Relaxed point defects in K2TeSe2 (Cmc21)

Each is one defect in a periodic cell, named by the atoms that it adds and removes. Nearby atoms may have rearranged, and its site needn't be the most stable one. Unless it was free, the lattice is the bulk crystal's, which may come from another functional.

One Te vacancy (K20Se20Te9, charge -2), relaxed in r2SCAN+rVV10:
49
Lattice="0 -10.4219 0 -7.8043 0 7.6966 -11.7065 -5.211 -7.6966" pbc="T T T"
K -11.629 -11.225 -6.413
Te -11.68 -7.465 -5.417
K -7.812 -9.464 -4.918
K -11.622 -14.46 -4.82
Se -13.681 -12.038 -3.878
Se -5.849 -12.104 -3.805
Se -9.746 -11.96 -3.808
Se -5.857 -6.862 -3.796
Se -9.763 -6.784 -3.781
Se -13.602 -6.706 -3.848
K -11.701 -9.567 -2.619
K -7.904 -4.292 -2.551
K -15.546 -14.728 -2.512
Te -7.848 -8.128 -1.581
Te -15.638 -7.967 -1.635
Te -3.869 -2.876 -1.61
K -7.875 -11.521 -1.102
K -15.518 -11.445 -1.052
K -3.894 -6.283 -1.068
K -11.747 -6.012 -0.943
Se -17.596 -13.981 -0.002
Se -1.965 -8.85 0.037
Se -17.503 -8.788 0
Se -13.616 -8.81 0.039
Se -9.782 -8.846 0.002
Se -5.902 -8.835 0.002
Se -5.798 -3.668 -0.042
Se -1.932 -3.548 0.048
Se -13.726 -13.995 0.203
Se -9.635 -3.536 0.298
K -11.762 -11.475 1.081
K -7.832 -6.096 1.272
K -15.562 -6.04 1.278
K -3.961 -0.84 1.297
Te -15.517 -12.898 2.188
Te -7.917 -2.567 2.152
Te -11.773 -7.618 2.26
Te -3.93 -7.504 2.282
K -7.785 -9.491 2.801
K -11.732 -4.213 2.787
K -3.91 -4.12 2.793
Se -9.793 -6.89 3.882
Se -5.864 -6.79 3.878
Se -9.706 -1.651 3.853
Se -5.763 -1.596 4.024
K -11.719 -9.643 5.08
K -7.797 -4.356 5.107
Te -7.863 -8.079 6.135
K -7.753 -1.038 6.616

One Se vacancy (K20Se19Te10, charge +2), loosely relaxed in r2SCAN+rVV10:
49
Lattice="0 -10.4219 0 -7.8043 0 7.6966 -11.7065 -5.211 -7.6966" pbc="T T T"
K -11.823 -11.169 -6.475
Te -11.686 -7.49 -5.439
K -7.84 -9.383 -4.875
K -11.759 -14.578 -4.76
Se -9.786 -12.047 -3.91
Se -5.893 -12.076 -3.832
Se -13.665 -12.011 -3.821
Se -5.797 -6.891 -3.801
Se -13.613 -6.801 -3.839
Se -9.751 -6.825 -3.833
K -15.478 -14.813 -2.673
K -11.678 -9.565 -2.605
K -3.909 -9.643 -2.535
K -7.822 -4.425 -2.535
Te -3.928 -2.899 -1.568
Te -11.73 -13.294 -1.519
Te -7.805 -8.112 -1.53
Te -15.607 -7.98 -1.526
K -7.833 -11.514 -1.06
K -11.626 -6.262 -1.093
K -15.457 -11.376 -1.036
K -3.931 -6.25 -0.998
Se -13.687 -14.059 0.024
Se -9.745 -8.854 0.018
Se -17.508 -8.764 0.032
Se -5.843 -8.788 0.042
Se -1.77 -8.768 0.045
Se -5.839 -3.615 0.034
Se -1.978 -3.54 0.025
Se -13.599 -8.703 0.11
Se -9.795 -3.595 0.054
K -3.911 -0.836 1.249
K -11.665 -11.288 1.286
K -7.734 -6.037 1.304
K -15.506 -6.047 1.369
Te -11.817 -7.713 2.223
Te -15.603 -12.78 2.296
Te -3.916 -7.515 2.316
Te -7.789 -2.364 2.327
K -7.779 -9.431 2.652
K -11.744 -4.204 2.79
K -3.886 -4.126 2.797
Se -9.744 -1.646 3.869
Se -5.843 -1.623 3.929
Se -9.762 -6.856 3.969
Se -5.778 -6.859 3.994
K -7.769 -4.351 5.146
Te -8.179 -7.928 5.757
K -7.909 -1.047 6.56

One Se vacancy (K20Se19Te10, charge -2), loosely relaxed in r2SCAN+rVV10:
49
Lattice="0 -10.4219 0 -7.8043 0 7.6966 -11.7065 -5.211 -7.6966" pbc="T T T"
K -11.636 -11.298 -6.352
Te -11.776 -7.692 -5.506
K -11.577 -14.637 -4.868
K -7.823 -9.531 -4.886
Se -13.679 -12.04 -3.78
Se -13.599 -6.819 -3.818
Se -5.827 -6.788 -3.809
Se -9.689 -6.858 -3.687
Se -9.799 -11.971 -3.624
Se -5.722 -12.223 -3.518
K -7.828 -4.269 -2.651
K -15.655 -14.795 -2.631
K -11.726 -9.537 -2.561
Te -4.068 -2.628 -1.698
Te -11.8 -13.274 -1.619
Te -15.617 -8.057 -1.601
Te -7.842 -8.009 -1.623
K -15.733 -11.459 -1.078
K -11.693 -6.24 -1.067
K -7.743 -11.419 -1
K -3.754 -6.158 -1.043
Se -17.574 -8.773 -0.06
Se -13.764 -14.05 0
Se -13.718 -8.764 0.035
Se -9.717 -8.815 0.024
Se -5.801 -3.593 0.025
Se -9.847 -3.545 0.024
Se -1.602 -8.812 0.059
Se -5.809 -8.745 0.053
Se -1.794 -3.548 0.302
K -7.845 -6.041 1.226
K -3.768 -0.781 1.236
K -11.863 -11.294 1.316
K -15.639 -6.056 1.355
Te -16.297 -12.958 2.02
Te -3.845 -7.568 2.218
Te -7.79 -2.361 2.247
Te -11.733 -7.512 2.26
K -7.751 -9.358 2.846
K -11.731 -4.165 2.78
K -3.874 -4.157 2.778
Se -9.744 -11.989 3.781
Se -5.806 -6.811 3.768
Se -5.849 -1.641 3.832
Se -9.77 -6.976 3.869
K -11.616 -9.509 5.182
K -7.916 -4.471 5.169
Te -7.363 -8.089 6.191
K -7.909 -1.08 6.536

One Se vacancy (K20Se19Te10, charge -4), relaxed in r2SCAN+rVV10:
49
Lattice="0 -10.4219 0 -7.8043 0 7.6966 -11.7065 -5.211 -7.6966" pbc="T T T"
K -11.699 -11.314 -6.307
Te -11.725 -7.625 -5.521
K -7.809 -9.554 -4.945
K -11.627 -14.593 -4.828
Se -13.59 -6.795 -3.859
Se -9.751 -6.752 -3.839
Se -5.862 -6.808 -3.816
Se -13.685 -12.301 -3.69
Se -9.736 -11.921 -3.595
Se -5.676 -12.126 -3.467
K -15.604 -14.694 -2.639
K -11.844 -9.563 -2.586
K -7.849 -4.216 -2.619
Te -11.846 -13.055 -1.695
Te -7.919 -8.14 -1.71
Te -15.651 -7.93 -1.661
Te -3.948 -2.621 -1.672
K -15.664 -11.405 -1.081
K -3.777 -6.177 -1.075
K -11.687 -6.114 -1.055
K -7.769 -11.487 -0.939
Se -17.559 -8.75 -0.067
Se -5.944 -8.74 -0.076
Se -9.793 -8.85 -0.03
Se -13.717 -8.837 0.046
Se -5.753 -3.621 -0.019
Se -13.724 -13.982 0.05
Se -1.653 -8.817 0.061
Se -1.828 -3.65 0.235
Se -9.543 -3.55 0.408
K -7.803 -6.179 1.213
K -11.807 -11.34 1.301
K -15.553 -6.05 1.294
K -3.856 -0.727 1.29
Te -16.317 -12.978 1.995
Te -3.964 -7.475 2.1
Te -11.778 -7.545 2.225
Te -7.794 -2.607 2.214
K -11.741 -4.157 2.808
K -3.917 -4.133 2.78
K -7.718 -9.452 2.876
Se -9.808 -6.997 3.84
Se -5.851 -6.771 3.768
Se -9.671 -1.635 3.813
Se -5.711 -1.517 4.043
K -11.605 -9.527 5.161
K -7.897 -4.505 5.165
Te -7.401 -8.078 6.197
K -7.891 -1.08 6.553

One Se vacancy (K20Se19Te10, charge -1, atomic moments summing to 0.6 μB), loosely relaxed in r2SCAN+rVV10:
49
Lattice="0 -10.4219 0 -7.8043 0 7.6966 -11.7065 -5.211 -7.6966" pbc="T T T"
K -11.779 -11.206 -6.394
Te -11.768 -7.589 -5.487
K -7.815 -9.409 -4.89
K -11.68 -14.598 -4.841
Se -13.677 -12.015 -3.751
Se -9.793 -11.998 -3.812
Se -13.63 -6.808 -3.82
Se -9.749 -6.832 -3.776
Se -5.826 -6.781 -3.816
Se -5.821 -12.199 -3.672
K -15.662 -14.811 -2.65
K -11.699 -9.545 -2.586
K -7.837 -4.362 -2.601
Te -11.798 -13.293 -1.565
Te -15.639 -8.076 -1.6
Te -7.806 -8.069 -1.591
Te -4.024 -2.741 -1.648
K -15.703 -11.456 -1.058
K -11.691 -6.275 -1.062
K -3.789 -6.214 -1.051
K -7.79 -11.461 -1.044
Se -13.75 -14.066 -0.002
Se -17.567 -8.785 -0.012
Se -13.716 -8.776 0.004
Se -9.708 -8.83 0.024
Se -5.824 -8.765 0.034
Se -9.835 -3.572 0.02
Se -5.846 -3.61 0.009
Se -1.656 -8.81 0.066
Se -1.907 -3.507 0.18
K -3.827 -0.79 1.225
K -11.792 -11.235 1.296
K -15.585 -6.08 1.314
K -7.826 -6.058 1.263
Te -15.807 -12.82 2.184
Te -11.719 -7.513 2.271
Te -3.832 -7.531 2.253
Te -7.823 -2.343 2.268
K -11.71 -4.165 2.784
K -3.907 -4.143 2.774
K -7.764 -9.357 2.887
Se -5.799 -6.837 3.821
Se -9.771 -1.584 3.815
Se -5.877 -1.635 3.839
Se -9.77 -6.968 3.881
K -11.628 -9.544 5.155
K -7.875 -4.478 5.157
Te -7.319 -8.119 6.326
K -7.905 -1.079 6.534

One Se vacancy (K20Se19Te10, charge -3, atomic moments summing to 0.7 μB), loosely relaxed in r2SCAN+rVV10:
49
Lattice="0 -10.4219 0 -7.8043 0 7.6966 -11.7065 -5.211 -7.6966" pbc="T T T"
K -11.668 -11.304 -6.341
Te -11.732 -7.632 -5.507
K -7.804 -9.551 -4.91
K -11.61 -14.619 -4.843
Se -13.591 -6.805 -3.827
Se -9.727 -6.802 -3.788
Se -5.842 -6.784 -3.807
Se -13.671 -12.155 -3.71
Se -9.765 -11.96 -3.605
Se -5.696 -12.151 -3.484
K -15.629 -14.762 -2.637
K -11.771 -9.539 -2.577
K -7.829 -4.242 -2.63
Te -11.83 -13.147 -1.663
Te -7.856 -8.069 -1.656
Te -15.656 -7.987 -1.655
Te -3.974 -2.628 -1.662
K -15.7 -11.419 -1.059
K -3.75 -6.173 -1.051
K -7.744 -11.446 -0.98
K -11.69 -6.164 -1.045
Se -17.569 -8.771 -0.056
Se -13.749 -13.994 0.028
Se -13.727 -8.803 0.019
Se -9.744 -8.825 -0.005
Se -5.86 -8.728 -0.012
Se -5.766 -3.612 0.018
Se -1.647 -8.826 0.06
Se -1.823 -3.627 0.245
Se -9.686 -3.522 0.24
K -7.845 -6.098 1.221
K -11.84 -11.304 1.302
K -15.555 -6.064 1.312
K -3.827 -0.792 1.279
Te -16.316 -12.981 2.005
Te -3.904 -7.551 2.176
Te -11.754 -7.518 2.24
Te -7.83 -2.513 2.188
K -3.897 -4.161 2.783
K -11.757 -4.147 2.795
K -7.747 -9.43 2.869
Se -9.784 -6.984 3.849
Se -5.833 -6.799 3.771
Se -9.718 -1.61 3.792
Se -5.794 -1.59 3.949
K -7.892 -4.457 5.143
K -11.616 -9.528 5.151
Te -7.399 -8.081 6.19
K -7.907 -1.084 6.536

One interstitial K atom (K21Se20Te10, charge +1), loosely relaxed in r2SCAN+rVV10:
51
Lattice="0 -10.4219 0 -7.8043 0 7.6966 -11.7065 -5.211 -7.6966" pbc="T T T"
K -11.833 -11.344 -6.456
Te -11.811 -7.439 -5.398
K -11.706 -14.539 -4.878
K -9.135 -9.438 -4.909
Se -13.678 -12.062 -3.799
Se -13.686 -6.775 -3.773
Se -9.836 -6.648 -3.818
Se -5.762 -12.352 -3.669
Se -9.729 -12.196 -3.7
K -15.599 -14.762 -2.537
K -11.874 -9.609 -2.535
K -7.782 -4.423 -2.545
Te -7.76 -8.085 -1.691
Te -15.634 -8.071 -1.631
Te -11.717 -13.345 -1.513
Te -3.824 -2.956 -1.481
K -15.585 -11.454 -1.056
K -11.681 -6.263 -1.054
K -3.819 -6.314 -1.06
K -7.716 -11.514 -1.044
Se -17.624 -8.808 -0.153
Se -9.671 -8.838 -0.105
Se -5.813 -8.828 -0.133
Se -13.685 -8.727 -0.005
Se -9.729 -3.603 0.024
Se -13.623 -13.994 0.102
Se -17.491 -13.94 0.097
Se -1.825 -8.829 0.062
Se -5.774 -3.673 0.054
Se -1.881 -3.588 0.114
K -11.423 -11.307 1.212
K -7.742 -6.083 1.208
K -15.573 -6.045 1.266
K -3.865 -0.801 1.274
Te -11.545 -7.451 2.284
Te -3.894 -7.539 2.301
Te -7.723 -2.339 2.278
Te -15.562 -12.72 2.355
K -7.675 -9.373 2.723
K -3.896 -4.159 2.788
K -11.55 -4.133 2.781
K -14.027 -9.541 2.983
Se -13.472 -6.622 3.839
Se -9.625 -6.903 3.892
Se -5.819 -6.808 3.864
Se -9.645 -1.627 3.877
Se -5.804 -1.593 3.856
K -7.839 -4.398 5.066
K -11.373 -9.649 5.197
Te -7.697 -8.121 6.149
K -7.744 -1.05 6.616

One interstitial Te atom (K20Se20Te11, charge +2), loosely relaxed in r2SCAN+rVV10:
51
Lattice="0 -10.4219 0 -7.8043 0 7.6966 -11.7065 -5.211 -7.6966" pbc="T T T"
K -11.815 -11.182 -6.452
Te -11.753 -7.514 -5.399
K -11.641 -14.58 -4.888
K -7.772 -9.415 -4.896
Se -9.708 -12.039 -3.914
Se -9.748 -6.882 -3.857
Se -13.637 -12.145 -3.849
Se -5.881 -6.852 -3.821
Se -13.649 -6.804 -3.809
K -15.531 -14.759 -2.599
K -4.101 -9.663 -2.559
K -11.571 -9.59 -2.647
K -7.821 -4.406 -2.588
Te -17.265 -11.361 -1.676
Te -15.59 -8.049 -1.574
Te -11.594 -13.427 -1.531
Te -7.813 -8.115 -1.546
Te -3.967 -2.898 -1.517
K -7.744 -11.506 -1.086
K -11.567 -6.33 -1.136
K -4.042 -6.27 -1.044
K -14.257 -11.424 -0.717
Se -17.65 -13.529 -0.258
Se -9.756 -8.859 0.004
Se -13.481 -3.91 0.018
Se -2.089 -9.082 0.057
Se -17.467 -8.792 0.071
Se -5.919 -8.79 0.117
Se -13.582 -8.545 0.111
Se -5.878 -3.667 0.052
Se -9.666 -3.539 0.079
Se -2.026 -3.513 0.113
K -7.97 -6.059 1.225
K -11.465 -11.286 1.336
K -15.587 -6.023 1.295
K -4.07 -0.944 1.346
Te -3.694 -7.703 2.123
Te -15.58 -12.825 2.256
Te -11.813 -7.601 2.262
Te -7.771 -2.347 2.36
K -7.913 -9.434 2.75
K -11.704 -4.199 2.825
K -3.874 -4.234 2.797
Se -5.874 -6.941 3.573
Se -13.644 -12.121 3.818
Se -9.716 -1.594 3.933
Se -9.894 -6.893 3.98
Se -5.842 -1.711 4.016
K -8.235 -4.292 5.123
Te -8.406 -8.045 5.981
K -7.802 -1.048 6.634

One interstitial Te atom (K20Se20Te11, charge -2), loosely relaxed in r2SCAN+rVV10:
51
Lattice="0 -10.4219 0 -7.8043 0 7.6966 -11.7065 -5.211 -7.6966" pbc="T T T"
K -11.709 -11.336 -6.353
Te -11.806 -7.719 -5.456
K -11.717 -14.682 -4.838
K -8.42 -9.413 -4.672
Se -9.677 -12.232 -3.803
Se -13.752 -12.112 -3.774
Se -13.642 -6.863 -3.8
Se -9.759 -6.749 -3.676
Se -5.662 -12.142 -3.565
K -15.69 -14.875 -2.59
K -7.734 -4.399 -2.535
K -12.018 -9.634 -2.382
Te -15.716 -8.066 -1.706
Te -7.71 -7.955 -1.666
Te -4.105 -2.721 -1.697
Te -11.821 -13.331 -1.533
K -16.117 -11.587 -1.337
K -7.721 -11.421 -1.103
K -11.48 -6.19 -1.12
K -3.795 -6.176 -1.06
Se -17.598 -8.814 -0.073
Se -9.636 -8.756 -0.082
Se -13.686 -3.924 -0.083
Se -5.774 -8.806 -0.02
Se -1.824 -8.801 0.008
Se -9.781 -3.549 -0.024
Se -13.618 -8.088 0.075
Se -5.842 -3.607 0.059
Se -1.84 -3.564 0.291
Se -17.364 -14.042 0.397
Te -14.084 -10.525 0.926
K -8.004 -6.046 1.25
K -3.811 -0.865 1.209
K -11 -11.24 1.328
K -15.767 -6.223 1.4
Te -15.673 -13.132 2.178
Te -3.895 -7.603 2.179
Te -11.684 -7.526 2.173
Te -7.81 -2.338 2.202
K -11.745 -4.148 2.71
K -7.722 -9.395 2.757
K -3.898 -4.204 2.763
Se -5.934 -6.79 3.585
Se -13.535 -6.746 3.847
Se -5.862 -1.672 3.765
Se -9.606 -1.648 4.002
Se -9.549 -7.067 4.137
K -11.673 -9.525 5.028
K -7.911 -4.323 5.153
Te -7.836 -7.855 6.042
K -7.722 -0.975 6.693

One interstitial Te atom (K20Se20Te11, charge -4), loosely relaxed in r2SCAN+rVV10:
51
Lattice="0 -10.4219 0 -7.8043 0 7.6966 -11.7065 -5.211 -7.6966" pbc="T T T"
K -11.783 -11.354 -6.416
Te -11.876 -7.916 -5.562
K -8.045 -9.176 -5.022
K -11.651 -14.75 -4.93
Se -13.725 -12.157 -3.786
Se -9.863 -12.019 -3.834
Se -13.553 -6.898 -3.813
Se -9.572 -6.73 -3.52
K -15.78 -14.958 -2.62
K -11.87 -9.566 -2.563
K -7.675 -4.23 -2.522
K -3.986 -9.189 -2.398
Te -11.795 -13.332 -1.796
Te -15.641 -8.181 -1.704
Te -7.896 -7.825 -1.725
Te -4.539 -2.928 -1.596
K -7.658 -11.378 -1.177
K -15.78 -11.598 -1.149
K -11.658 -6.215 -1.08
K -3.865 -6.191 -0.937
Se -13.721 -14.063 -0.155
Se -17.537 -9.005 -0.07
Se -9.732 -8.879 -0.13
Se -9.868 -3.486 -0.081
Se -1.811 -8.826 0.062
Se -17.472 -14.211 0.171
Se -5.828 -8.831 0.207
Se -13.585 -8.415 0.196
Se -1.94 -3.327 0.235
Se -6.003 -4.174 0.433
K -12.079 -11.21 0.81
K -3.864 -0.897 1.166
K -15.579 -6.098 1.278
K -8.262 -6.15 1.376
Te -7.524 -2.547 1.978
Te -15.834 -12.755 2.14
Te -11.711 -7.825 2.125
Te -4.004 -7.77 2.172
K -11.87 -4.422 2.557
K -7.874 -9.242 2.662
K -3.714 -4.367 2.802
Se -14 -11.463 3.513
Se -5.616 -2.003 3.701
Te -11.135 -11.942 3.805
Se -13.55 -6.86 3.788
Se -5.868 -6.858 3.756
Se -8.642 -1.307 4.265
Se -9.572 -6.785 4.364
K -7.75 -4.259 5.097
Te -7.816 -7.904 6.05
K -7.516 -1.004 7.021

One interstitial Te atom (K20Se20Te11, charge +1, atomic moments summing to 0.7 μB), loosely relaxed in r2SCAN+rVV10:
51
Lattice="0 -10.4219 0 -7.8043 0 7.6966 -11.7065 -5.211 -7.6966" pbc="T T T"
K -11.773 -11.162 -6.444
Te -11.755 -7.516 -5.427
K -11.632 -14.571 -4.949
K -7.748 -9.387 -4.893
Se -13.646 -12.155 -3.86
Se -9.705 -12.023 -3.913
Se -9.757 -6.866 -3.869
Se -13.654 -6.837 -3.818
Se -5.847 -6.842 -3.832
K -15.553 -14.808 -2.6
K -11.618 -9.552 -2.639
K -4.062 -9.637 -2.577
K -7.806 -4.409 -2.599
Te -17.248 -11.445 -1.653
Te -11.634 -13.416 -1.583
Te -15.651 -8.121 -1.64
Te -7.792 -8.098 -1.554
Te -3.98 -2.897 -1.528
K -7.755 -11.5 -1.099
K -11.562 -6.311 -1.125
K -4.031 -6.264 -1.038
K -14.235 -11.338 -0.695
Se -17.487 -13.583 -0.149
Se -9.74 -8.869 -0.023
Se -13.499 -3.868 0.002
Se -9.706 -3.543 0.028
Se -2.117 -9.134 0.064
Se -17.474 -8.805 0.085
Se -5.913 -8.813 0.108
Se -5.894 -3.668 0.051
Se -2.032 -3.51 0.11
Se -13.556 -8.453 0.192
K -11.491 -11.273 1.348
K -8.013 -6.07 1.265
K -15.608 -6.026 1.253
K -4.094 -0.972 1.352
Te -3.682 -7.73 2.085
Te -11.847 -7.696 2.198
Te -15.563 -12.807 2.254
Te -7.848 -2.327 2.299
K -7.949 -9.412 2.814
K -3.903 -4.268 2.788
K -11.695 -4.244 2.819
Se -5.857 -6.99 3.587
Se -13.629 -12.121 3.859
Se -9.747 -1.594 3.938
Se -5.912 -1.751 3.957
Se -9.821 -6.895 4.112
K -8.136 -4.239 5.146
Te -8.415 -7.924 6.063
K -7.765 -0.993 6.62

One interstitial Te atom (K20Se20Te11, charge -1, atomic moments summing to 0.7 μB), loosely relaxed in r2SCAN+rVV10:
51
Lattice="0 -10.4219 0 -7.8043 0 7.6966 -11.7065 -5.211 -7.6966" pbc="T T T"
K -11.733 -11.346 -6.369
Te -11.801 -7.711 -5.46
K -11.728 -14.679 -4.848
K -8.458 -9.421 -4.644
Se -9.702 -12.243 -3.816
Se -13.754 -12.127 -3.777
Se -13.627 -6.856 -3.802
Se -9.749 -6.737 -3.687
Se -5.687 -12.196 -3.584
K -15.648 -14.851 -2.592
K -7.761 -4.394 -2.538
K -11.939 -9.655 -2.448
Te -15.708 -8.013 -1.701
Te -4.099 -2.748 -1.705
Te -7.736 -7.967 -1.648
Te -11.814 -13.324 -1.502
K -16.066 -11.567 -1.355
K -7.72 -11.429 -1.091
K -11.465 -6.179 -1.119
K -3.83 -6.182 -1.041
Se -17.552 -8.795 -0.062
Se -9.653 -8.751 -0.06
Se -5.797 -8.802 -0.004
Se -1.875 -8.821 -0.015
Se -13.597 -8.154 -0.019
Se -13.664 -3.922 -0.038
Se -9.755 -3.53 -0.001
Se -5.828 -3.606 0.056
Se -17.431 -13.997 0.294
Se -1.824 -3.557 0.28
Te -14.109 -10.516 0.975
K -7.928 -6.022 1.214
K -3.818 -0.875 1.212
K -11.019 -11.256 1.331
K -15.741 -6.185 1.38
Te -15.695 -13.101 2.163
Te -3.924 -7.602 2.197
Te -11.653 -7.514 2.272
Te -7.77 -2.366 2.255
K -7.73 -9.393 2.739
K -11.71 -4.135 2.713
K -3.872 -4.207 2.755
Se -5.945 -6.791 3.624
Se -5.821 -1.652 3.811
Se -13.55 -6.753 3.856
Se -9.633 -6.955 4.032
Se -9.596 -1.651 4.001
K -11.72 -9.575 5.071
K -7.901 -4.332 5.174
Te -7.867 -7.965 6.026
K -7.734 -0.996 6.699

One interstitial Se atom (K20Se21Te10, charge +2), loosely relaxed in r2SCAN+rVV10:
51
Lattice="0 -10.4219 0 -7.8043 0 7.6966 -11.7065 -5.211 -7.6966" pbc="T T T"
K -11.808 -11.102 -6.399
Te -11.692 -7.378 -5.435
K -11.632 -14.48 -4.947
K -7.8 -9.329 -4.898
Se -9.708 -11.979 -3.852
Se -13.648 -12.017 -3.844
Se -5.816 -12.044 -3.781
Se -13.618 -6.868 -3.819
Se -9.778 -6.905 -3.786
Se -5.692 -6.94 -3.635
K -11.67 -9.561 -2.585
K -7.793 -4.435 -2.566
K -15.702 -14.819 -2.519
K -3.94 -9.604 -2.526
Te -11.672 -13.27 -1.601
Te -3.929 -2.878 -1.56
Te -7.823 -8.092 -1.485
Te -15.629 -7.937 -1.442
K -7.796 -11.488 -1.088
K -15.394 -11.353 -1.117
K -11.652 -6.25 -1.072
K -3.854 -6.245 -0.992
Se -17.631 -13.471 -0.072
Se -13.612 -13.97 -0.043
Se -17.548 -8.764 0.025
Se -13.656 -8.742 0.009
Se -1.931 -8.743 0.03
Se -9.762 -3.58 -0.018
Se -5.837 -3.603 0.012
Se -9.749 -8.818 0.063
Se -5.876 -8.763 0.062
Se -2.001 -3.52 0.068
Se -17.591 -5.369 0.161
K -11.775 -11.24 1.208
K -7.748 -6.004 1.291
K -3.94 -0.815 1.299
K -14.975 -6.031 1.514
Te -7.828 -2.335 2.218
Te -11.665 -7.597 2.335
Te -15.533 -12.714 2.355
Te -3.921 -7.551 2.364
K -7.79 -9.354 2.757
K -11.686 -4.174 2.764
K -3.938 -4.12 2.799
Se -9.857 -12.047 3.652
Se -9.737 -6.788 3.859
Se -5.806 -6.759 3.947
Se -5.959 -1.625 3.865
K -7.793 -4.307 5.12
Te -8.02 -7.883 5.995
K -8.339 -1.032 6.32

One interstitial Se atom (K20Se21Te10, charge -2), loosely relaxed in r2SCAN+rVV10:
51
Lattice="0 -10.4219 0 -7.8043 0 7.6966 -11.7065 -5.211 -7.6966" pbc="T T T"
K -11.694 -11.311 -6.355
Te -11.81 -7.718 -5.466
K -11.692 -14.685 -4.842
K -8.157 -9.448 -4.737
Se -9.679 -12.19 -3.796
Se -13.727 -12.113 -3.781
Se -13.646 -6.866 -3.8
Se -9.77 -6.841 -3.694
Se -5.68 -12.126 -3.571
K -15.702 -14.864 -2.582
K -7.781 -4.412 -2.543
K -11.932 -9.641 -2.437
Te -15.739 -8.078 -1.715
Te -4.094 -2.692 -1.698
Te -7.751 -7.99 -1.642
Te -11.803 -13.336 -1.537
K -16.004 -11.59 -1.273
K -7.741 -11.426 -1.093
K -11.53 -6.222 -1.111
K -3.803 -6.16 -1.057
Se -13.696 -3.871 -0.074
Se -17.58 -8.825 -0.042
Se -9.668 -8.787 -0.047
Se -5.796 -8.781 0.003
Se -1.825 -8.787 0.015
Se -9.792 -3.562 0.007
Se -5.851 -3.588 0.034
Se -13.66 -8.236 0.073
Se -1.865 -3.547 0.249
Se -17.364 -14.037 0.401
Se -14.058 -10.477 0.818
K -3.812 -0.841 1.211
K -7.985 -6.055 1.266
K -11.179 -11.255 1.366
K -15.73 -6.198 1.398
Te -15.684 -13.096 2.178
Te -3.89 -7.591 2.192
Te -11.715 -7.542 2.174
Te -7.831 -2.327 2.202
K -11.758 -4.17 2.741
K -3.899 -4.193 2.747
K -7.738 -9.384 2.764
Se -5.907 -6.777 3.635
Se -5.873 -1.649 3.75
Se -13.566 -6.775 3.863
Se -9.623 -1.628 3.986
Se -9.563 -7.071 4.142
K -11.675 -9.511 5.06
K -7.9 -4.318 5.155
Te -7.841 -7.829 6.045
K -7.717 -0.966 6.687

One interstitial Se atom (K20Se21Te10, charge -4), loosely relaxed in r2SCAN+rVV10:
51
Lattice="0 -10.4219 0 -7.8043 0 7.6966 -11.7065 -5.211 -7.6966" pbc="T T T"
K -11.846 -11.381 -6.427
Te -11.775 -7.67 -5.493
K -7.556 -9.452 -4.964
K -11.581 -14.627 -4.912
Se -9.626 -11.595 -4.118
Se -13.688 -6.779 -3.944
Se -9.832 -6.819 -3.751
Se -5.917 -6.769 -3.807
Se -13.481 -12.359 -3.592
Se -5.594 -12.034 -3.383
K -15.764 -14.616 -2.653
K -11.753 -9.543 -2.632
K -7.88 -4.287 -2.555
Te -10.982 -12.797 -2.045
Te -7.91 -8.083 -1.659
Te -15.676 -7.999 -1.636
Te -3.857 -2.543 -1.531
K -11.844 -6.323 -1.199
K -15.542 -11.456 -1.044
K -7.856 -11.459 -1.045
K -3.877 -6.161 -0.981
Se -5.782 -3.528 -0.055
Se -17.536 -8.869 -0.022
Se -13.683 -8.882 -0.045
Se -9.788 -8.772 0.023
Se -5.949 -8.729 -0.042
Se -14.26 -3.919 -0.011
Se -2.01 -8.848 0.081
Se -17.613 -13.711 0.161
Se -1.851 -3.672 0.259
Se -11.872 -3.647 0.287
Se -9.117 -3.734 0.495
K -15.89 -6.204 1.334
K -11.707 -11.133 1.404
K -4.07 -11.098 1.357
K -7.686 -6.306 1.365
Te -15.645 -13.121 2.072
Te -11.868 -7.469 2.178
Te -3.9 -7.428 2.306
Te -7.622 -2.501 2.311
K -7.777 -9.442 2.812
K -4.001 -4.078 2.792
K -11.651 -4.19 3.246
Se -9.896 -6.943 3.834
Se -9.598 -1.617 3.83
Se -5.834 -6.737 3.954
Se -5.735 -1.434 4.161
K -11.634 -9.471 5.137
K -7.889 -4.443 5.189
Te -7.995 -8.139 6.037
K -7.852 -1.043 6.679

One interstitial Se atom (K20Se21Te10, charge +1, atomic moments summing to 0.6 μB), loosely relaxed in r2SCAN+rVV10:
51
Lattice="0 -10.4219 0 -7.8043 0 7.6966 -11.7065 -5.211 -7.6966" pbc="T T T"
K -11.815 -11.103 -6.401
Te -11.692 -7.426 -5.409
K -11.637 -14.499 -4.948
K -7.812 -9.317 -4.9
Se -13.64 -12.016 -3.832
Se -9.711 -11.968 -3.843
Se -5.819 -12.028 -3.783
Se -9.772 -6.868 -3.78
Se -13.62 -6.83 -3.811
Se -5.699 -6.921 -3.634
K -11.673 -9.559 -2.577
K -7.793 -4.43 -2.576
K -15.71 -14.818 -2.513
K -3.947 -9.593 -2.537
Te -11.668 -13.287 -1.613
Te -3.932 -2.888 -1.569
Te -7.821 -8.114 -1.503
Te -15.616 -7.991 -1.485
K -7.798 -11.491 -1.068
K -15.398 -11.358 -1.116
K -11.655 -6.252 -1.066
K -3.86 -6.245 -0.99
Se -13.609 -13.981 -0.037
Se -17.636 -13.462 -0.041
Se -17.546 -8.758 0.023
Se -13.644 -8.757 0.02
Se -1.932 -8.75 0.021
Se -9.755 -3.596 -0.017
Se -5.841 -3.614 0.015
Se -9.751 -8.829 0.065
Se -5.874 -8.781 0.073
Se -2 -3.532 0.06
Se -17.601 -5.365 0.18
K -11.772 -11.247 1.197
K -7.757 -6.015 1.278
K -3.937 -0.815 1.299
K -14.965 -6.059 1.474
Te -7.828 -2.325 2.222
Te -15.539 -12.696 2.347
Te -11.668 -7.577 2.322
Te -3.916 -7.516 2.343
K -7.792 -9.357 2.76
K -11.678 -4.166 2.766
K -3.933 -4.113 2.804
Se -9.86 -12.027 3.665
Se -9.737 -6.782 3.864
Se -5.813 -6.748 3.935
Se -5.954 -1.609 3.879
K -7.784 -4.305 5.114
Te -8.005 -7.874 5.998
K -8.335 -1.037 6.337
